Relaxed structures: P63/mmc C(0001) on I-42d ZnSnSb2(101)

17 cells of C(0001) on 2 of ZnSnSb2(101), with [5-4-10] along [010]; the film is strained by +3.5% and −3.6% in the plane and +0.1% along its normal. The learned potential PET-MAD placed the film on the substrate, for up to three pairs of terminations. DFT then relaxed up to 6 Å on each side of the interface, with the rest of the substrate held and the rest of the film rigid, and the same atoms of each slab alone.

The interface (C136Sb32Sn16Zn16), relaxed in r2SCAN+rVV10:
200
Lattice="6.2872 0 0 0 14.0958 0 0 0 50.4" pbc="T T F"
Sb 1.28 12.25 6.833
Zn 3.085 10.64 7.532
Sb 1.394 2.266 8.204
Zn 2.605 14.025 8.231
Sb 4.846 8.985 8.327
Sn 6.275 11.303 9.162
Sb 1.31 6.49 9.611
Sn 2.802 4.18 9.666
Sb 4.528 13.423 9.906
Sn 6.279 1.442 10.53
Sn 3.132 8.46 10.54
Sb 1.58 10.671 11.427
Sb 4.813 3.67 11.493
Zn 0.104 5.778 11.88
Zn 3.117 12.711 11.989
Sb 1.74 0.748 12.663
Sb 4.884 7.795 12.663
Zn 3.144 2.86 13.366
Zn 0 9.908 13.366
Sb 1.572 4.897 13.919
Sb 4.715 11.945 13.919
Sn 0 0.037 14.773
Sn 3.144 7.085 14.773
Sb 4.547 2.15 15.476
Sb 1.404 9.197 15.476
Sn 0 4.262 16.18
Sn 3.144 11.31 16.18
Sb 4.715 6.45 17.034
Sb 1.572 13.498 17.034
Zn 3.144 1.439 17.587
Zn 0 8.487 17.587
Sb 1.74 3.552 18.29
Sb 4.884 10.6 18.29
Zn 3.144 5.664 18.993
Zn 0 12.712 18.993
Sb 4.715 0.654 19.546
Sb 1.572 7.702 19.546
Sn 0 2.841 20.4
Sn 3.144 9.889 20.4
Sb 4.547 4.954 21.104
Sb 1.404 12.002 21.104
Sn 3.144 0.019 21.807
Sn 0 7.067 21.807
Sb 1.572 2.206 22.661
Sb 4.715 9.254 22.661
Zn 3.144 4.244 23.214
Zn 0 11.291 23.214
Sb 1.737 6.356 23.939
Sb 4.866 13.395 23.936
Zn 6.263 1.429 24.597
Zn 3.249 8.394 24.71
Sb 1.657 10.491 25.139
Sb 4.724 3.486 25.169
Sn 0.002 5.681 26.075
Sn 3.118 12.734 26.08
Sb 1.383 0.769 26.71
Sn 5.882 10.008 26.938
Sb 4.443 7.652 27.015
Sn 3.133 2.883 27.436
Sb 1.699 5.186 28.326
Zn 5.76 0.151 28.369
Sb 4.513 11.932 28.439
Zn 6.219 3.562 29.205
Sb 4.401 1.909 29.75
C 0.991 1.108 33.049
C 1.359 3.597 33.043
C 6.282 3.88 33.046
C 2.215 4.711 33.041
C 5.799 5.253 33.034
C 4.434 5.538 33.041
C 1.73 6.083 33.027
C 0.367 6.368 33.026
C 3.949 6.911 33.028
C 2.585 7.198 33.026
C 6.167 7.741 33.023
C 4.803 8.027 33.026
C 2.101 8.571 33.031
C 0.737 8.854 33.022
C 4.317 9.4 33.026
C 2.954 9.685 33.025
C 0.253 10.229 33.024
C 5.175 10.513 33.029
C 2.471 11.058 33.026
C 1.107 11.345 33.031
C 4.689 11.886 33.039
C 3.326 12.171 33.036
C 0.62 12.719 33.035
C 5.542 13.003 33.042
C 1.479 13.832 33.041
C 5.058 0.281 33.067
C 3.694 0.563 33.079
C 5.915 1.394 33.065
C 3.209 1.937 33.084
C 1.845 2.224 33.059
C 5.428 2.766 33.075
C 4.064 3.05 33.083
C 3.579 4.423 33.062
C 2.842 13.543 33.05
C 5.185 0.167 36.412
C 2.481 0.711 36.412
C 1.117 0.996 36.411
C 4.7 1.54 36.413
C 3.336 1.826 36.416
C 0.629 2.367 36.409
C 5.553 2.656 36.412
C 2.85 3.199 36.413
C 1.485 3.483 36.41
C 5.066 4.029 36.412
C 3.703 4.316 36.409
C 1 4.855 36.407
C 5.923 5.143 36.407
C 3.216 5.688 36.403
C 1.853 5.972 36.404
C 5.437 6.515 36.399
C 4.074 6.801 36.402
C 1.369 7.344 36.396
C 0.006 7.629 36.395
C 3.59 8.173 36.398
C 2.226 8.457 36.395
C 5.808 9.001 36.397
C 4.444 9.288 36.395
C 1.742 9.829 36.397
C 0.378 10.115 36.397
C 3.96 10.661 36.398
C 2.596 10.945 36.399
C 6.179 11.487 36.399
C 4.815 11.776 36.4
C 2.111 12.317 36.402
C 0.746 12.603 36.401
C 4.328 13.148 36.409
C 2.965 13.434 36.406
C 0.263 13.976 36.41
C 5.118 0.285 39.74
C 3.755 0.571 39.74
C 1.05 1.114 39.74
C 5.974 1.4 39.74
C 3.269 1.943 39.74
C 1.906 2.229 39.74
C 5.488 2.772 39.74
C 4.125 3.058 39.74
C 1.42 3.601 39.74
C 0.057 3.887 39.74
C 3.639 4.43 39.74
C 2.276 4.716 39.74
C 5.858 5.26 39.74
C 4.495 5.545 39.74
C 1.789 6.089 39.74
C 0.427 6.375 39.74
C 4.008 6.918 39.74
C 2.646 7.204 39.74
C 6.228 7.747 39.74
C 4.865 8.033 39.74
C 2.159 8.576 39.74
C 0.796 8.862 39.74
C 4.378 9.405 39.74
C 3.015 9.691 39.74
C 0.31 10.235 39.74
C 5.234 10.521 39.74
C 2.529 11.064 39.74
C 1.166 11.35 39.74
C 4.748 11.893 39.74
C 3.385 12.179 39.74
C 0.68 12.722 39.74
C 5.604 13.008 39.74
C 2.899 13.551 39.74
C 1.536 13.837 39.74
C 5.156 0.231 43.303
C 2.451 0.774 43.303
C 1.088 1.061 43.303
C 4.67 1.604 43.303
C 3.307 1.89 43.303
C 0.602 2.433 43.303
C 5.526 2.719 43.303
C 2.821 3.262 43.303
C 1.458 3.548 43.303
C 5.04 4.091 43.303
C 3.677 4.377 43.303
C 0.971 4.92 43.303
C 5.896 5.206 43.303
C 3.19 5.749 43.303
C 1.827 6.036 43.303
C 5.409 6.579 43.303
C 4.046 6.865 43.303
C 1.341 7.408 43.303
C 6.265 7.694 43.303
C 3.56 8.237 43.303
C 2.197 8.523 43.303
C 5.779 9.066 43.303
C 4.416 9.352 43.303
C 1.711 9.895 43.303
C 0.348 10.181 43.303
C 3.93 10.724 43.303
C 2.567 11.011 43.303
C 6.149 11.553 43.303
C 4.786 11.84 43.303
C 2.081 12.383 43.303
C 0.718 12.669 43.303
C 4.3 13.212 43.303
C 2.937 13.498 43.303
C 0.232 14.041 43.303

The interface (C136Sb32Sn16Zn16), relaxed in r2SCAN+rVV10:
200
Lattice="6.2872 0 0 0 14.0958 0 0 0 50.4" pbc="T T F"
Sb 2.223 11.425 7.274
Sb 1.615 2.175 8.154
Sb 4.32 9.411 8.286
Zn 2.807 13.868 8.281
Zn 5.15 6.593 8.568
Sn 3.348 4.479 9.019
Sn 0.136 11.216 9.206
Sb 1.272 6.342 9.869
Sb 4.813 13.465 9.906
Sn 0.147 1.604 10.518
Sn 3.009 8.496 10.649
Sb 4.675 3.656 11.425
Sb 1.589 10.729 11.56
Zn 3.227 12.785 11.947
Zn 6.246 5.642 12.033
Sb 1.74 0.748 12.703
Sb 4.884 7.795 12.703
Zn 3.144 2.86 13.407
Zn 0 9.908 13.407
Sb 1.572 4.897 13.959
Sb 4.715 11.945 13.959
Sn 0 0.037 14.813
Sn 3.144 7.085 14.813
Sb 4.547 2.15 15.517
Sb 1.404 9.197 15.517
Sn 0 4.262 16.22
Sn 3.144 11.31 16.22
Sb 4.715 6.45 17.074
Sb 1.572 13.498 17.074
Zn 3.144 1.439 17.627
Zn 0 8.487 17.627
Sb 1.74 3.552 18.33
Sb 4.884 10.6 18.33
Zn 3.144 5.664 19.034
Zn 0 12.712 19.034
Sb 4.715 0.654 19.587
Sb 1.572 7.702 19.587
Sn 0 2.841 20.441
Sn 3.144 9.889 20.441
Sb 4.547 4.954 21.144
Sb 1.404 12.002 21.144
Sn 3.144 0.019 21.847
Sn 0 7.067 21.847
Sb 1.572 2.206 22.701
Sb 4.715 9.254 22.701
Zn 3.144 4.244 23.254
Zn 0 11.291 23.254
Sb 1.718 6.369 24.006
Sb 4.912 13.391 23.988
Zn 0.128 1.348 24.744
Zn 3.111 8.523 24.663
Sb 4.736 3.403 25.104
Sb 1.517 10.515 25.288
Sn 6.136 5.637 26.043
Sn 3.355 12.515 26.203
Sb 1.693 0.638 26.803
Sb 4.423 7.809 26.843
Sn 3.284 2.917 27.456
Sn 0.203 9.676 27.715
Zn 2.049 7.638 28.171
Zn 5.984 0.266 28.433
Sb 1.189 4.724 28.4
Sb 4.8 11.964 28.634
Sb 5.406 2.718 29.355
C 1.829 0.013 32.638
C 2.567 4.991 32.648
C 1.203 5.274 32.649
C 4.789 5.817 32.648
C 3.425 6.103 32.637
C 0.717 6.647 32.629
C 5.642 6.934 32.627
C 2.938 7.477 32.617
C 1.573 7.761 32.611
C 5.16 8.308 32.615
C 3.795 8.591 32.612
C 1.091 9.135 32.606
C 6.015 9.422 32.609
C 3.311 9.965 32.612
C 1.947 10.251 32.606
C 5.526 10.794 32.614
C 4.163 11.081 32.622
C 1.458 11.623 32.615
C 0.095 11.908 32.62
C 3.68 12.455 32.621
C 2.315 12.736 32.624
C 5.901 13.282 32.637
C 4.538 13.567 32.641
C 0.466 0.304 32.655
C 4.048 0.843 32.665
C 2.684 1.128 32.652
C 6.263 1.674 32.686
C 4.9 1.959 32.698
C 2.2 2.502 32.656
C 0.836 2.786 32.669
C 4.416 3.333 32.695
C 3.053 3.618 32.671
C 0.349 4.159 32.668
C 5.273 4.445 32.682
C 0.481 0.393 36.002
C 5.404 0.679 36.003
C 2.697 1.224 36.003
C 1.333 1.51 36.005
C 4.919 2.051 36.007
C 3.556 2.337 36.006
C 0.849 2.883 36.006
C 5.772 3.168 36.009
C 3.069 3.708 36.007
C 1.706 3.998 36.005
C 5.285 4.541 36.007
C 3.921 4.825 36.007
C 1.22 5.369 36.006
C 6.143 5.655 36.005
C 3.438 6.198 36.003
C 2.074 6.484 36.003
C 5.658 7.027 36.004
C 4.294 7.314 36.002
C 1.589 7.855 35.999
C 0.225 8.142 36
C 3.809 8.687 36
C 2.444 8.971 35.999
C 6.029 9.515 35.997
C 4.665 9.801 35.997
C 1.959 10.344 35.998
C 0.596 10.632 35.997
C 4.179 11.173 35.995
C 2.815 11.459 35.995
C 0.108 12.003 35.998
C 5.032 12.29 35.998
C 2.331 12.832 35.997
C 0.966 13.117 35.997
C 4.547 13.661 36.001
C 3.184 13.949 36.001
C 1.972 0.004 39.339
C 0.609 0.29 39.339
C 4.191 0.833 39.339
C 2.828 1.119 39.339
C 0.123 1.662 39.339
C 5.047 1.948 39.339
C 2.342 2.491 39.339
C 0.979 2.777 39.339
C 4.561 3.32 39.339
C 3.198 3.606 39.339
C 0.493 4.15 39.339
C 5.417 4.436 39.339
C 2.712 4.979 39.339
C 1.349 5.265 39.339
C 4.931 5.808 39.339
C 3.568 6.094 39.339
C 0.863 6.637 39.339
C 5.787 6.923 39.339
C 3.082 7.466 39.339
C 1.719 7.752 39.339
C 5.301 8.295 39.339
C 3.938 8.581 39.339
C 1.232 9.125 39.339
C 6.157 9.411 39.339
C 3.451 9.954 39.339
C 2.089 10.24 39.339
C 5.67 10.783 39.339
C 4.308 11.069 39.339
C 1.602 11.612 39.339
C 0.239 11.898 39.339
C 3.821 12.441 39.339
C 2.458 12.727 39.339
C 6.04 13.27 39.339
C 4.677 13.556 39.339
C 0.571 0.343 42.903
C 5.495 0.629 42.903
C 2.79 1.172 42.903
C 1.427 1.458 42.903
C 5.009 2.001 42.903
C 3.646 2.287 42.903
C 0.941 2.83 42.903
C 5.865 3.117 42.903
C 3.16 3.659 42.903
C 1.797 3.946 42.903
C 5.379 4.489 42.903
C 4.016 4.775 42.903
C 1.311 5.318 42.903
C 6.235 5.604 42.903
C 3.53 6.147 42.903
C 2.167 6.433 42.903
C 5.749 6.976 42.903
C 4.386 7.262 42.903
C 1.681 7.805 42.903
C 0.318 8.091 42.903
C 3.9 8.634 42.903
C 2.537 8.921 42.903
C 6.119 9.464 42.903
C 4.756 9.75 42.903
C 2.051 10.293 42.903
C 0.688 10.579 42.903
C 4.27 11.122 42.903
C 2.907 11.408 42.903
C 0.202 11.951 42.903
C 5.126 12.237 42.903
C 2.42 12.78 42.903
C 1.058 13.066 42.903
C 4.639 13.61 42.903
C 3.276 13.896 42.903
